Relaxed structures from a DFT study of atomic F adsorbed on bare Ti(0001)

They can include metastable forms and reference structures, such as a clean host or a free molecule. Learned potentials proposed many of the starting structures, and made any amorphous part.

A slab (FTi64, net moment 13.2 μB), relaxed in rev-vdW-DF2 with the first 32 atoms held:
65
Lattice="11.6682 0 0 -5.8341 10.1049 0 0 0 23.9136" pbc="T T F"
Ti 0 1.684 4.982
Ti 2.917 1.684 4.982
Ti 5.834 1.684 4.982
Ti 8.751 1.684 4.982
Ti -1.459 4.211 4.982
Ti 1.459 4.211 4.982
Ti 4.375 4.211 4.982
Ti 7.293 4.211 4.982
Ti -2.917 6.737 4.982
Ti 0 6.737 4.982
Ti 2.917 6.737 4.982
Ti 5.834 6.737 4.982
Ti -4.375 9.262 4.982
Ti -1.459 9.262 4.982
Ti 1.459 9.262 4.982
Ti 4.375 9.262 4.982
Ti 1.459 0.842 7.287
Ti 4.375 0.842 7.287
Ti 7.293 0.842 7.287
Ti 10.209 0.842 7.287
Ti 0 3.369 7.287
Ti 2.918 3.369 7.287
Ti 5.834 3.369 7.287
Ti 8.751 3.369 7.287
Ti -1.459 5.895 7.287
Ti 1.459 5.895 7.287
Ti 4.375 5.895 7.287
Ti 7.293 5.895 7.287
Ti -2.917 8.421 7.287
Ti 0 8.421 7.287
Ti 2.918 8.421 7.287
Ti 5.834 8.421 7.287
Ti 0.001 1.659 9.66
Ti 2.9 1.694 9.695
Ti 5.809 1.661 9.659
Ti 8.741 1.726 9.665
Ti -1.487 4.228 9.727
Ti 1.482 4.222 9.66
Ti 4.335 4.219 9.661
Ti 7.304 4.227 9.729
Ti -2.926 6.718 9.728
Ti -0.044 6.726 9.665
Ti 5.853 6.726 9.666
Ti 2.908 6.782 9.681
Ti 1.483 9.249 9.678
Ti -4.403 9.295 9.661
Ti -1.449 9.296 9.659
Ti 4.331 9.25 9.682
Ti 7.304 0.851 11.807
Ti 10.2 0.85 11.813
Ti 0.053 3.339 11.786
Ti 5.786 3.338 11.788
Ti 1.448 5.901 11.81
Ti 4.387 5.898 11.812
Ti -0.001 8.408 11.808
Ti 5.838 8.409 11.811
Ti -2.913 8.478 11.786
Ti 1.464 0.844 11.863
Ti 4.366 0.848 11.856
Ti 8.756 3.333 11.917
Ti 2.92 3.364 11.864
Ti -1.428 5.907 11.917
Ti 7.264 5.911 11.915
Ti 2.915 8.422 11.89
F -2.918 5.055 13.11

A slab (FTi64, net moment 4.2 μB), relaxed in vdW-DF2 with the first 32 atoms held:
65
Lattice="11.8977 0 0 -5.9488 10.3037 0 0 0 24.384" pbc="T T F"
Ti 0 1.717 5.08
Ti 2.975 1.717 5.08
Ti 5.949 1.717 5.08
Ti 8.924 1.717 5.08
Ti -1.487 4.294 5.08
Ti 1.487 4.294 5.08
Ti 4.461 4.294 5.08
Ti 7.436 4.294 5.08
Ti -2.975 6.869 5.08
Ti 0 6.869 5.08
Ti 2.975 6.869 5.08
Ti 5.949 6.869 5.08
Ti -4.461 9.445 5.08
Ti -1.487 9.445 5.08
Ti 1.487 9.445 5.08
Ti 4.461 9.445 5.08
Ti 1.487 0.859 7.43
Ti 4.461 0.859 7.43
Ti 7.436 0.859 7.43
Ti 10.41 0.859 7.43
Ti 0 3.435 7.43
Ti 2.975 3.435 7.43
Ti 5.949 3.435 7.43
Ti 8.924 3.435 7.43
Ti -1.487 6.011 7.43
Ti 1.487 6.011 7.43
Ti 4.461 6.011 7.43
Ti 7.436 6.011 7.43
Ti -2.975 8.586 7.43
Ti 0 8.586 7.43
Ti 2.975 8.586 7.43
Ti 5.949 8.586 7.43
Ti 0 1.696 9.85
Ti 5.929 1.698 9.849
Ti 1.507 4.303 9.85
Ti -1.478 9.473 9.849
Ti 2.961 1.726 9.878
Ti 8.915 1.75 9.852
Ti -1.512 4.309 9.919
Ti 4.429 4.302 9.851
Ti 7.449 4.308 9.921
Ti -2.981 6.851 9.92
Ti -0.034 6.862 9.852
Ti 2.967 6.903 9.868
Ti 5.962 6.861 9.852
Ti 1.505 9.435 9.865
Ti 4.428 9.436 9.869
Ti -4.485 9.471 9.851
Ti 7.451 0.871 12.042
Ti 10.399 0.87 12.048
Ti 0.057 3.403 12.026
Ti 5.899 3.402 12.027
Ti 1.474 6.016 12.045
Ti 4.479 6.014 12.048
Ti -2.969 8.646 12.025
Ti -0.002 8.569 12.043
Ti 5.956 8.569 12.046
Ti 1.496 0.861 12.086
Ti 4.452 0.864 12.081
Ti 2.979 3.428 12.087
Ti 8.93 3.388 12.146
Ti -1.446 6.027 12.146
Ti 7.399 6.032 12.144
Ti 2.974 8.587 12.101
F -2.974 5.154 13.357

A slab (FTi64, net moment 4.1 μB), relaxed in RPBE with the first 32 atoms held:
65
Lattice="11.8731 0 0 -5.9366 10.2824 0 0 0 24.3336" pbc="T T F"
Ti 0 1.714 5.069
Ti 2.969 1.714 5.069
Ti 5.936 1.714 5.069
Ti 8.905 1.714 5.069
Ti -1.484 4.285 5.069
Ti 1.484 4.285 5.069
Ti 4.452 4.285 5.069
Ti 7.421 4.285 5.069
Ti -2.969 6.855 5.069
Ti 0 6.855 5.069
Ti 2.969 6.855 5.069
Ti 5.936 6.855 5.069
Ti -4.452 9.425 5.069
Ti -1.484 9.425 5.069
Ti 1.484 9.425 5.069
Ti 4.452 9.425 5.069
Ti 1.484 0.857 7.415
Ti 4.452 0.857 7.415
Ti 7.421 0.857 7.415
Ti 10.388 0.857 7.415
Ti 0 3.428 7.415
Ti 2.969 3.428 7.415
Ti 5.936 3.428 7.415
Ti 8.905 3.428 7.415
Ti -1.484 5.998 7.415
Ti 1.484 5.998 7.415
Ti 4.452 5.998 7.415
Ti 7.421 5.998 7.415
Ti -2.969 8.569 7.415
Ti 0 8.569 7.415
Ti 2.969 8.569 7.415
Ti 5.936 8.569 7.415
Ti 0.012 1.684 9.835
Ti 5.926 1.687 9.836
Ti 1.517 4.288 9.835
Ti 4.425 4.287 9.834
Ti -1.464 9.449 9.836
Ti -4.468 9.45 9.834
Ti 2.967 1.715 9.871
Ti 8.907 1.748 9.853
Ti -1.509 4.299 9.897
Ti 7.444 4.298 9.899
Ti -2.969 6.828 9.898
Ti -0.031 6.837 9.853
Ti 5.967 6.837 9.852
Ti 2.969 6.881 9.871
Ti 1.507 9.412 9.871
Ti 4.43 9.414 9.872
Ti 7.431 0.874 12.044
Ti 10.383 0.876 12.046
Ti 0.046 3.402 12.002
Ti 5.894 3.401 12.007
Ti 1.466 5.996 12.043
Ti 4.474 5.994 12.042
Ti -2.966 8.619 12.005
Ti -0.008 8.552 12.045
Ti 5.953 8.552 12.041
Ti 1.487 0.856 12.07
Ti 4.453 0.857 12.069
Ti 2.972 3.427 12.071
Ti 8.906 3.406 12.135
Ti -1.467 6.007 12.135
Ti 7.405 6.007 12.134
Ti 2.97 8.568 12.107
F -2.966 5.142 13.368
